Relaxed crystal structures

CsNaSnF6 (Pbcn), relaxed in r2SCAN:
{"group": "Pbcn", "cell": {"a": 8.307, "b": 13.383, "c": 11.129}, "sites": [["Cs", "4c", 0, 0.068, 0.25], ["Cs", "4c", 0, 0.6136, 0.25], ["Na", "8d", 0.2483, 0.3579, 0.0733], ["Sn", "8d", 0.2492, 0.3604, 0.4261], ["F", "8d", 0.0193, 0.3787, 0.4624], ["F", "8d", 0.0199, 0.1561, 0.8899], ["F", "8d", 0.2039, 0.0027, 0.9823], ["F", "8d", 0.216, 0.2191, 0.3802], ["F", "8d", 0.2145, 0.4139, 0.2624], ["F", "8d", 0.2206, 0.1887, 0.093]]}

SnOF2 (C2/c), relaxed in r2SCAN:
{"group": "C2/c", "cell": {"a": 8.675, "b": 5.371, "c": 5.722, "beta": 125.18}, "sites": [["Sn", "4c", 0.25, 0.25, 0], ["O", "4e", 0, 0.6167, 0.25], ["F", "8f", 0.1787, 0.0627, 0.2438]]}

MgSnO2F2 (Pmmm), relaxed in r2SCAN:
{"group": "Pmmm", "cell": {"a": 3.116, "b": 6.755, "c": 6.723}, "sites": [["Sn", "1a", 0, 0, 0], ["Sn", "1f", 0.5, 0.5, 0], ["Mg", "1g", 0, 0.5, 0.5], ["Mg", "1d", 0.5, 0, 0.5], ["O", "2o", 0.5, 0.1878, 0], ["O", "2r", 0, 0.5, 0.1976], ["F", "2p", 0.5, 0.294, 0.5], ["F", "2q", 0, 0, 0.3115]]}

ZnSnO2F2 (Pmmm), relaxed in r2SCAN:
{"group": "Pmmm", "cell": {"a": 3.16, "b": 6.776, "c": 6.681}, "sites": [["Sn", "1a", 0, 0, 0], ["Sn", "1f", 0.5, 0.5, 0], ["Zn", "1g", 0, 0.5, 0.5], ["Zn", "1d", 0.5, 0, 0.5], ["O", "2o", 0.5, 0.1881, 0], ["O", "2r", 0, 0.5, 0.199], ["F", "2p", 0.5, 0.2883, 0.5], ["F", "2q", 0, 0, 0.3066]]}

ZnSnO2F2 (Pmma), relaxed in r2SCAN:
{"group": "Pmma", "cell": {"a": 6.715, "b": 3.172, "c": 13.377}, "sites": [["Sn", "2e", 0.25, 0, 0.1211], ["Sn", "2f", 0.25, 0.5, 0.8674], ["Zn", "2e", 0.25, 0, 0.6285], ["Zn", "2f", 0.25, 0.5, 0.3845], ["O", "4j", 0.442, 0.5, 0.1287], ["O", "2e", 0.25, 0, 0.7735], ["O", "2e", 0.25, 0, 0.9689], ["F", "4j", 0.5475, 0.5, 0.3803], ["F", "2e", 0.25, 0, 0.279], ["F", "2e", 0.25, 0, 0.4773]]}

MgSnO2F2 (Pmma), relaxed in r2SCAN:
{"group": "Pmma", "cell": {"a": 6.688, "b": 3.147, "c": 26.566}, "sites": [["Sn", "2e", 0.25, 0, 0.0657], ["Sn", "2f", 0.25, 0.5, 0.9382], ["Sn", "2e", 0.25, 0, 0.8112], ["Sn", "2f", 0.25, 0.5, 0.1944], ["Mg", "2e", 0.25, 0, 0.3166], ["Mg", "2f", 0.25, 0.5, 0.6806], ["Mg", "2e", 0.25, 0, 0.5602], ["Mg", "2f", 0.25, 0.5, 0.4384], ["O", "4j", 0.4453, 0.5, 0.0641], ["O", "2e", 0.25, 0, 0.9874], ["O", "2e", 0.25, 0, 0.8879], ["O", "4j", 0.5588, 0.5, 0.193], ["O", "2e", 0.25, 0, 0.1428], ["O", "2e", 0.25, 0, 0.2419], ["F", "4j", 0.4493, 0.5, 0.3189], ["F", "2e", 0.25, 0, 0.7308], ["F", "2e", 0.25, 0, 0.6346], ["F", "4j", 0.5547, 0.5, 0.4392], ["F", "2e", 0.25, 0, 0.3912], ["F", "2e", 0.25, 0, 0.4863]]}

MgSnO2F2 (Pmma), relaxed in r2SCAN:
{"group": "Pmma", "cell": {"a": 6.694, "b": 3.138, "c": 13.344}, "sites": [["Sn", "2e", 0.25, 0, 0.1203], ["Sn", "2f", 0.25, 0.5, 0.8647], ["Mg", "2e", 0.25, 0, 0.6222], ["Mg", "2f", 0.25, 0.5, 0.3817], ["O", "4j", 0.4419, 0.5, 0.1304], ["O", "2e", 0.25, 0, 0.7707], ["O", "2e", 0.25, 0, 0.9682], ["F", "4j", 0.5514, 0.5, 0.3819], ["F", "2e", 0.25, 0, 0.2814], ["F", "2e", 0.25, 0, 0.4731]]}

MgSnO2F2 (Pmmm), relaxed in r2SCAN:
{"group": "Pmmm", "cell": {"a": 3.144, "b": 6.694, "c": 19.949}, "sites": [["Sn", "1a", 0, 0, 0], ["Sn", "1f", 0.5, 0.5, 0], ["Sn", "2r", 0, 0.5, 0.168], ["Sn", "2s", 0.5, 0, 0.1727], ["Mg", "2q", 0, 0, 0.3364], ["Mg", "2t", 0.5, 0.5, 0.3407], ["Mg", "1g", 0, 0.5, 0.5], ["Mg", "1d", 0.5, 0, 0.5], ["O", "2o", 0.5, 0.1962, 0], ["O", "2r", 0, 0.5, 0.066], ["O", "4v", 0.5, 0.3089, 0.1727], ["O", "2q", 0, 0, 0.1038], ["O", "2q", 0, 0, 0.2364], ["F", "4v", 0.5, 0.1994, 0.3396], ["F", "2r", 0, 0.5, 0.2744], ["F", "2r", 0, 0.5, 0.4016], ["F", "2p", 0.5, 0.3053, 0.5], ["F", "2q", 0, 0, 0.4364]]}

MgSnO2F2 (Pca21), relaxed in r2SCAN:
{"group": "Pca2_1", "cell": {"a": 5.725, "b": 9.279, "c": 5.217}, "sites": [["Sn", "4a", 0.8955, 0.8735, 0.25], ["Mg", "4a", 0.9175, 0.3799, 0.2323], ["O", "4a", 0.133, 0.0044, 0.4208], ["O", "4a", 0.1426, 0.244, 0.0697], ["F", "4a", 0.1375, 0.5155, 0.399], ["F", "4a", 0.1388, 0.736, 0.0719]]}
